Relaxed structures: amorphous Al63Si32Ti5 oxide

A learned potential made each cell by melting and quenching, and DFT then relaxed it at 0 K.

A cell of the glass, with its volume free (Al24O64Si12Ti2), relaxed in r2SCAN+rVV10:
102
Lattice="10.7746 0 0 0 10.7746 0 0 0 10.7746" pbc="T T T"
O 8.722 6.08 0.185
Al 3.219 0.214 0.634
O 9.839 0.96 0.712
Si 4.252 8.3 0.683
O 5.722 8.947 0.682
O 8.173 9.686 0.703
Si 9.723 10.071 0.852
Al 0.663 1.887 1.134
O 1.61 3.437 1.221
O 1.618 0.422 1.302
O 0.078 5.495 1.277
O 5.624 4.809 1.426
Al 3.9 4.274 1.682
Si 9.272 5.721 1.659
Si 6.972 9.162 1.66
O 4.429 0.373 1.834
Si 1.341 4.857 2.001
O 2.745 5.57 1.995
O 6.467 2.148 2.241
O 8.369 4.502 2.209
O 3.729 7.946 2.188
Al 6.768 3.856 2.444
O 7.3 7.791 2.389
O 10.128 9.977 2.476
Si 5.675 0.846 2.692
O 6.674 10.332 2.777
Al 0.929 0.045 2.939
O 0.433 1.877 2.914
O 3.655 3.118 2.904
O 9.597 6.681 3.058
O 2.439 9.935 3.35
Si 2.872 8.308 3.514
O 0.753 4.707 3.609
O 1.596 7.429 3.92
Al 8.121 7.449 3.858
O 5.954 4.008 4.053
O 4.867 1.09 4.249
Al 0.599 3.042 4.211
Al 9.37 10.369 4.169
Al 0.206 6.397 4.267
Al 4.529 2.994 4.351
Al 3.632 10.572 4.596
O 0.277 10.687 4.615
O 8.362 0.905 4.71
O 3.955 8.8 4.71
O 8.562 8.933 4.683
O 8.363 3.667 4.885
O 7.429 6.371 4.931
O 1.965 2.436 5.206
Al 7.073 4.754 5.207
Si 8.734 2.26 5.532
O 10.372 2.356 5.47
O 4.395 6.536 5.491
Al 0.984 1.027 5.77
O 10.148 6.522 5.788
O 6.095 8.848 5.839
O 2.542 0.025 5.941
O 4.037 3.701 5.9
Si 4.761 7.974 6.135
Ti 7.755 9.285 6.532
Al 2.436 3.442 6.615
Al 4.566 5.236 6.614
O 1.436 4.838 6.73
O 6.288 4.896 6.794
O 9.602 9.849 6.844
O 8.115 2.205 7.016
O 3.512 8.465 7.228
Si 9.537 6.632 7.269
O 0.619 1.093 7.443
O 8.163 7.598 7.393
Al 2.612 9.974 7.505
O 5.482 7.275 7.734
O 7.062 10.44 7.679
Al 6.922 6.209 7.833
Si 10.439 10.673 7.928
O 8.709 5.401 8.014
O 3.554 5.615 8.032
Al 7.104 1.336 8.056
O 2.985 2.74 8.206
Al 1.661 5.853 8.16
O 3.803 0.142 8.272
O 10.754 7.015 8.282
O 0.99 9.649 8.339
O 5.629 1.994 8.68
Al 3.891 7.276 8.658
Si 4.073 1.595 8.833
O 9.372 0.5 8.985
O 2.169 7.329 9.186
O 1.254 4.723 9.44
Al 0.702 8.252 9.425
O 6.598 5.397 9.45
Al 8.321 4.884 9.727
Al 9.694 1.907 9.944
O 8.586 3.192 9.903
Ti 2.177 3.395 9.971
O 0.644 2.245 10.126
O 3.449 1.604 10.347
O 4.474 6.997 10.428
Al 5.237 5.345 10.538
O 3.815 4.242 10.631
O 10.634 9.079 10.723
O 3.262 9.353 10.752

A cell of the glass, with its volume free (Al24O64Si12Ti2), relaxed in r2SCAN+rVV10:
102
Lattice="10.8425 0 0 0 10.8425 0 0 0 10.8425" pbc="T T T"
Al 3.029 10.479 0.048
O 4.026 7.63 0.051
O 5.939 9.849 0.252
O 7.495 1.278 0.433
O 2.303 1.112 0.528
Al 9.103 2.089 0.466
Al 2.114 7.401 0.52
O 10.482 1.054 0.758
Al 2.684 4.214 1.013
Si 6.499 0.282 1.177
Al 4.988 8.604 1.163
O 0.975 3.569 1.312
Si 10.401 4.489 1.292
O 2.491 5.887 1.255
O 5.096 1.016 1.512
O 9.236 3.43 1.579
O 3.577 9.58 1.634
Ti 1.024 1.554 1.678
O 1.177 8.139 1.985
O 3.361 3.047 2.191
O 10.521 5.82 2.197
O 6.189 7.946 2.21
O 9.282 8.105 2.331
O 7.285 10.416 2.405
Si 10.666 7.364 2.65
Si 4.468 1.992 2.657
Al 2.152 9.436 2.728
O 1.435 0.166 2.936
Al 7.791 8.581 3.065
O 5.778 2.755 3.25
O 5.645 5.297 3.328
O 9.565 1.229 3.439
Al 5.703 6.947 3.612
Al 8.154 0.355 3.811
O 3.939 1.05 3.909
Si 5.5 4.018 4.227
O 0.309 7.468 4.193
O 1.361 2.294 4.326
O 4.21 7.505 4.251
O 0.918 4.903 4.44
O 2.711 9.549 4.409
O 7.052 7.564 4.508
O 8.316 9.607 4.484
Al 2.119 0.554 4.706
Al 10.456 1.776 4.81
Al 2.165 3.799 4.848
O 6.854 0.935 4.861
O 4.024 3.824 4.933
Si 0.526 6.239 5.235
Si 3.93 8.77 5.175
Al 5.006 0.638 5.345
O 5.342 9.669 5.332
O 6.607 3.938 5.463
Al 7.144 8.934 5.624
O 0.523 0.431 5.666
O 9.121 2.41 5.825
Al 7.282 2.259 5.935
O 9.95 6.244 6.007
O 1.879 6.463 6.145
O 3.265 0.464 6.234
O 5.332 1.931 6.476
O 2.336 3.726 6.578
O 3.508 8.458 6.689
Al 3.978 3.027 6.866
Al 6.645 4.426 7.226
O 7.591 9.094 7.229
O 7.553 5.868 7.291
Si 2.446 7.399 7.314
Al 0.191 0.569 7.38
Si 9.175 5.775 7.356
O 9.302 0.627 7.593
O 7.404 2.812 7.668
O 9.61 4.3 7.702
Al 9.37 2.593 7.793
O 4.954 4.228 7.846
O 1.123 8.165 7.796
O 0.325 2.252 7.867
Al 2.974 0.495 8.013
Al 1.62 3.372 8.135
O 3.075 2.228 8.291
Al 8.424 10.149 8.27
O 1.38 10.638 8.411
O 3.322 6.739 8.521
O 9.826 6.629 8.586
O 6.927 0.217 8.899
O 1.199 4.878 8.874
O 5.546 8.246 8.911
Ti 0.548 8.947 9.304
O 9.703 9.494 9.313
Al 5.648 9.918 9.282
O 4.002 10.615 9.34
Al 7.179 1.975 9.373
Si 4.626 7.057 9.448
Si 0.061 5.814 9.502
O 8.894 2.377 9.59
Si 4.882 4.162 9.578
O 5.434 5.7 9.797
O 5.937 3.029 9.943
O 0.762 7.13 10.226
O 3.486 3.976 10.314
O 10.126 4.992 10.633
O 1.906 9.179 10.597

A cell of the glass, with its volume free (Al24O64Si12Ti2), relaxed in r2SCAN+rVV10:
102
Lattice="10.6112 0 0 0 10.6112 0 0 0 10.6112" pbc="T T T"
O 4.965 7.599 0.112
O 8.311 6.499 0.204
O 0.365 6.067 0.28
O 7.385 4.105 0.386
O 10.571 0.659 0.461
O 1.409 3.569 0.508
Si 0.08 4.485 0.482
O 2.471 8.259 0.458
O 2.81 0.885 0.58
Si 5.734 8.948 0.633
O 6.044 1.719 1.072
O 9.634 8.145 1.263
Al 4.263 1.401 1.351
O 3.804 3.21 1.413
O 4.442 9.797 1.429
Al 10.347 9.803 1.43
O 6.803 8.513 1.741
Al 8.018 7.301 1.779
Si 2.967 9.031 1.771
Al 8.031 4.138 2.026
O 9.921 4.407 1.984
O 8.267 2.286 2.278
O 1.502 9.837 2.255
Si 6.547 2.037 2.669
O 7.601 5.824 2.734
O 9.383 10.349 2.78
O 6.416 3.673 2.907
O 4.88 1.471 3.049
Al 3.367 3.835 2.993
O 4.199 5.361 3.07
O 3.153 8.127 3.069
O 1.679 3.278 3.254
Al 0.204 4.253 3.538
Al 6.038 5.324 3.64
Ti 9.127 1.194 3.7
Si 1.358 10.378 3.84
O 0.522 1.157 3.96
O 7.125 1.185 3.99
Al 3.833 6.833 3.963
O 5.61 7.067 4.135
O 2.797 0.486 4.293
O 0.981 5.51 4.369
Al 4.593 0.517 4.496
O 9.577 3.382 4.482
Al 1.969 2.16 4.639
O 5.284 9.611 4.575
O 3.573 3.19 4.727
O 0.747 9.215 4.709
Si 6.082 8.323 5.107
O 7.673 8.549 5.05
O 5.736 4.579 5.228
O 8.864 0.515 5.477
O 3.271 6.437 5.597
O 5.325 1.687 5.689
Si 4.917 3.315 5.694
Al 7.177 1.343 5.838
Al 1.688 5.703 5.916
Si 8.949 3.842 5.983
O 8.85 5.463 6.06
O 7.623 2.963 6.19
Al 1.305 8.55 6.161
Al 8.273 9.639 6.236
O 1.693 2.07 6.327
O 3.01 8.755 6.41
O 0.651 6.999 6.6
O 5.632 7.975 6.604
Al 4.093 7.31 7.041
O 7.076 0.055 7.143
O 9.998 3.39 7.126
Al 9.58 6.643 7.09
O 9.286 8.507 7.202
O 4.704 3.444 7.339
O 1.832 4.653 7.272
Ti 1.084 3.066 7.644
O 0.997 9.603 7.649
O 3.492 0.479 7.969
O 4.624 5.962 8.029
Al 2.822 9.585 7.952
Al 4.1 1.989 8.398
Si 5.425 4.668 8.37
O 7.029 4.672 8.419
Si 10.173 9.309 8.371
O 3.31 8.022 8.694
O 9.216 10.512 8.735
O 9.386 6.303 8.798
Al 6.92 0.39 8.918
O 0.513 1.851 9.028
O 5.631 1.624 9.094
O 2.789 2.82 9.251
O 10.525 8.407 9.638
Al 9.598 1.351 9.716
O 7.916 1.722 9.697
Al 8.24 5.02 9.657
O 5.035 3.97 9.813
O 9.68 3.94 9.981
O 6.388 9.753 10.024
Si 3.465 7.28 10.169
Al 6.509 2.745 10.252
O 3.062 5.765 10.373
Si 9.827 7.103 10.36
Al 1.567 1.824 10.453
Al 3.307 4.056 10.499

A cell of the glass, with its volume free (Al24O64Si12Ti2), relaxed in r2SCAN+rVV10:
102
Lattice="10.7831 0 0 0 10.7831 0 0 0 10.7831" pbc="T T T"
Si 4.315 2.981 0.213
O 5.534 4.077 0.236
O 1.229 5.527 0.245
O 6.554 9.944 0.185
Al 10.509 10.232 0.495
O 9.906 7.363 0.648
O 4.898 1.588 0.673
O 0.308 2.539 0.887
Al 7.369 4.532 1.019
O 3.112 3.578 1.143
Al 2.917 6.111 1.123
Si 2.577 9.312 1.065
Al 5.308 0.046 1.186
O 7.827 2.802 1.25
Al 10.594 5.845 1.224
O 9.247 4.727 1.326
O 4.755 6.549 1.326
O 1.257 10.201 1.29
Al 7.545 9.627 1.629
O 9.283 9.639 1.606
O 3.978 9.849 1.611
O 2.304 7.801 1.697
Al 1.737 2.847 1.904
Al 9.591 3.056 1.865
O 7.464 7.932 2.149
Al 9.359 7.908 2.325
O 6.684 0.188 2.408
Al 6.018 6.923 2.489
Al 7.327 1.819 2.649
O 6.724 5.226 2.615
O 2.316 5.593 2.741
O 10.679 6.679 2.803
O 2.25 1.556 2.897
O 0.443 3.721 2.93
O 9.052 1.935 3.182
Al 1.552 7.234 3.269
O 6.242 2.759 3.571
Si 6.171 4.309 3.934
O 5.331 7.687 3.906
O 9.217 8.495 4.065
O 4.67 4.806 4.169
Al 3.051 5.184 4.237
O 1.106 8.6 4.191
O 10.467 0 4.405
Si 2.331 1.387 4.486
Si 0.437 3.612 4.541
Si 10.579 9.27 4.747
Al 9.655 1.449 4.81
O 2.921 6.903 4.766
O 0.822 2.086 4.963
O 3.456 2.386 5.06
O 9.739 3.551 5.143
O 1.578 4.609 5.223
O 7.093 4.728 5.154
Si 4.339 7.59 5.152
O 2.51 10.751 5.174
O 9.465 6.244 5.596
O 8.399 0.987 5.893
Al 8.619 4.737 5.874
Ti 8.742 7.837 5.853
O 5.774 0.833 6.113
O 7.164 9.303 6.143
O 4.379 8.937 6.151
Al 4.617 2.094 6.344
O 5.085 6.685 6.33
O 10.151 8.851 6.313
Si 7.18 0.184 6.57
Al 3.17 10.2 6.659
O 4.921 3.644 6.969
Al 1.814 4.455 7.01
Al 6.016 8.169 6.975
O 7.526 7.016 7.142
O 1.925 2.83 7.415
Al 4.739 5.267 7.41
O 8.725 4.264 7.52
O 3.578 0.94 7.623
O 2.973 5.521 7.718
O 2.019 9.472 7.714
O 7.275 0.107 8.192
O 0.591 4.991 8.156
Si 2.646 1.972 8.54
Si 9.833 4.615 8.587
O 6.014 8.352 8.724
O 5.731 5.777 8.762
Ti 7.377 6.765 9.003
O 1.019 7.349 9.033
Si 1.554 8.913 9.108
O 9.319 6.053 9.215
Al 1.932 5.838 9.304
Al 7.1 9.624 9.324
O 8.395 8.389 9.436
O 1.387 1.451 9.481
O 3.643 2.811 9.506
O 10.041 3.29 9.498
Al 10.03 7.692 9.724
O 0.085 9.358 9.744
Si 10.767 2 10.133
O 3.457 5.949 10.196
O 2.72 9.081 10.218
O 9.77 0.813 10.482
Al 5.218 5.781 10.504
O 7.08 6.015 10.769

A cell of the glass, with its volume free (Al24O64Si12Ti2), relaxed in r2SCAN+rVV10:
102
Lattice="10.6767 0 0 0 10.6767 0 0 0 10.6767" pbc="T T T"
Si 4.729 1.481 0.083
O 5.756 7.247 0.264
O 2.611 8.003 0.299
O 7.167 10.009 0.475
Ti 4.661 4.174 0.642
O 3.45 5.593 0.58
Ti 1.501 6.517 0.81
Si 10.228 2.503 0.943
O 9.042 6.353 0.9
Al 7.63 1.034 0.997
O 6.011 1.809 1.118
O 1.273 10.345 1.067
O 9.464 1.009 1.189
O 3.84 0.795 1.291
O 9 3.402 1.547
O 0.98 2.368 1.648
O 6.557 5.223 1.672
Al 2.142 1.06 1.825
Al 8.314 4.952 1.772
Si 6.093 6.773 1.802
O 9.435 8.857 1.811
Al 10.39 10.312 1.835
Al 7.719 9.225 1.887
O 4.436 3.524 2.259
O 4.682 7.045 2.538
O 7.224 7.695 2.476
O 0.688 6.776 2.588
O 7.665 0.084 2.748
Al 9.527 7.249 2.702
Al 4.633 1.84 2.764
O 8.92 5.627 3.275
O 2.926 1.504 3.404
O 0.085 0.121 3.452
O 5.853 1.356 3.908
Si 4.23 7.16 4.099
O 2.96 6.014 4.215
Si 7.143 0.475 4.26
Al 1.215 6.461 4.275
O 9.402 8.039 4.309
O 3.75 8.625 4.457
Si 10.191 0.681 4.811
O 8.608 1.208 4.86
O 7.131 4.477 4.851
Al 8.934 5.007 4.924
Al 2.288 1.676 5.029
O 0.272 5.11 4.965
O 5.407 6.571 4.992
O 4.639 3.508 5.089
O 6.987 9.842 5.145
O 0.464 1.927 5.265
Al 3.393 4.657 5.38
O 1.03 7.802 5.372
O 2.121 3.448 5.471
Si 10.256 8.451 5.591
Si 6.102 3.538 5.691
O 9.442 3.525 5.77
O 2.546 0.247 5.879
Si 0.472 3.703 5.927
O 10.271 10.128 5.897
Al 3.436 9.47 5.964
Al 6.656 6.138 6.075
O 6.723 2.177 6.247
O 8.441 6.067 6.242
Al 8.43 2.303 6.537
O 3.48 5.568 6.79
Al 6.55 9.405 6.774
O 4.9 10.051 6.886
O 6.061 4.595 7.064
O 9.601 8.278 7.09
O 6.757 7.639 7.175
O 3.139 8.241 7.188
O 0.609 4.037 7.507
O 9.466 1.316 7.565
Si 3.214 6.764 7.792
Al 8.604 6.956 7.786
Al 9.621 10.126 7.785
O 7.759 10.135 7.875
O 8.086 3.399 8.177
Si 6.819 4.368 8.568
Al 4.316 10.016 8.588
O 1.949 6.365 8.699
O 7.296 5.897 8.777
Al 0.704 5.144 8.854
O 9.857 6.122 8.887
O 4.517 6.81 8.863
Al 9.063 2.17 9.053
Al 6.335 7.417 9.109
O 5.757 9.081 9.102
O 10.666 9.958 9.141
O 5.25 0.715 9.44
O 2.823 10.073 9.35
Al 6.92 10.452 9.443
O 8.297 7.933 9.48
O 7.832 1.299 9.895
O 5.996 4.016 9.869
O 10.309 2.786 10.038
Al 1.397 9.428 10.104
Si 9.518 7.106 10.196
O 3.846 2.799 10.419
Al 4.013 7.105 10.533
O 0.271 7.791 10.613
O 0.823 5.126 10.671

A cell of the glass, with its volume free (Al24O64Si13Ti), relaxed in r2SCAN+rVV10:
102
Lattice="10.5585 0 0 0 10.5585 0 0 0 10.5585" pbc="T T T"
O 7.262 1.094 0.135
Al 0.256 0.519 0.262
Si 6.841 7.547 0.367
O 9.93 7.732 0.501
O 2.351 6.425 0.617
Al 5.603 1.33 0.72
O 7.462 8.938 0.684
O 3.948 0.618 0.818
O 7.58 6.147 0.756
Al 9.145 5.319 0.853
O 8.324 3.621 0.961
O 5.404 7.321 1.03
O 1.337 1.881 1.073
Al 2.998 9.601 1.132
O 1.22 9.737 1.175
Al 5.544 5.616 1.311
O 9.413 10.529 1.301
Al 10.212 9.017 1.746
Al 2.412 5.687 2.22
O 9.951 5.691 2.331
O 5.89 1.952 2.382
Al 7.348 3.152 2.388
Si 1.671 2.621 2.502
O 1.582 4.199 2.458
O 6.414 4.617 2.541
O 4.127 5.417 2.526
O 3.332 8.682 2.486
O 3.201 2.224 2.865
O 10.119 8.227 3.286
O 0.612 1.927 3.513
O 8.514 2.68 3.533
Si 10.477 6.664 3.474
O 1.642 6.782 3.488
Si 4.636 1.935 3.571
Al 5.182 4.789 3.816
Al 2.543 8.401 3.951
O 4.6 0.51 4.238
Si 9.73 1.954 4.241
O 5.014 3.214 4.489
O 9.321 0.428 4.621
O 5.784 6.026 4.899
O 9.927 6.062 4.884
O 2.015 9.866 4.9
O 3.962 8.43 5.105
Al 3.811 10.19 5.52
O 10.108 2.825 5.601
Al 9.76 4.553 5.789
Al 4.651 7.062 5.827
O 1.346 4.393 5.976
O 7.924 4.35 5.953
Si 8.883 10.267 5.99
O 3.471 5.854 6.118
Al 7.043 5.909 6.135
O 7.404 9.603 6.151
O 10.07 9.167 6.34
O 3.05 1.94 6.423
O 1.144 7.131 6.403
O 8.157 7.184 6.353
Al 1.12 9.979 6.409
Al 1.384 2.638 6.541
Si 1.974 5.759 6.637
Al 9.908 7.208 6.687
O 4.915 0.198 6.825
O 0.601 1.018 6.984
O 8.583 0.905 7.107
O 5.827 7.364 7.106
Al 6.703 0.321 7.294
O 6.123 2.089 7.272
Si 4.382 1.835 7.408
Al 7.138 3.542 7.355
O 9.914 5.384 7.391
O 2.561 9.691 7.401
O 6.324 5.11 7.701
Al 7.441 8.259 7.722
Al 9.834 1.819 8.068
O 0.535 3.187 8.133
O 4.261 3.406 8.102
O 1.76 5.484 8.344
O 9.153 7.714 8.39
O 8.339 3.077 8.508
Si 0.264 4.746 8.608
Si 5.534 6.316 8.574
O 3.987 6.788 8.571
O 7.179 9.833 8.673
O 3.909 1.02 8.864
Si 2.879 10.245 8.866
O 1.06 7.985 9.003
O 6.661 7.306 9.27
O 9.849 9.852 9.536
O 1.705 0.579 9.599
Ti 2.529 7.113 9.597
Si 10.134 8.259 9.553
Si 4.509 3.718 9.666
O 9.761 1.651 9.853
O 3.273 9.05 9.943
O 10.198 5.005 10.033
O 5.184 5.206 10.011
Al 8.256 2.512 10.183
O 5.641 2.798 10.332
O 3.14 3.436 10.449
Al 8.226 10.209 10.363
Al 2.744 1.754 10.524
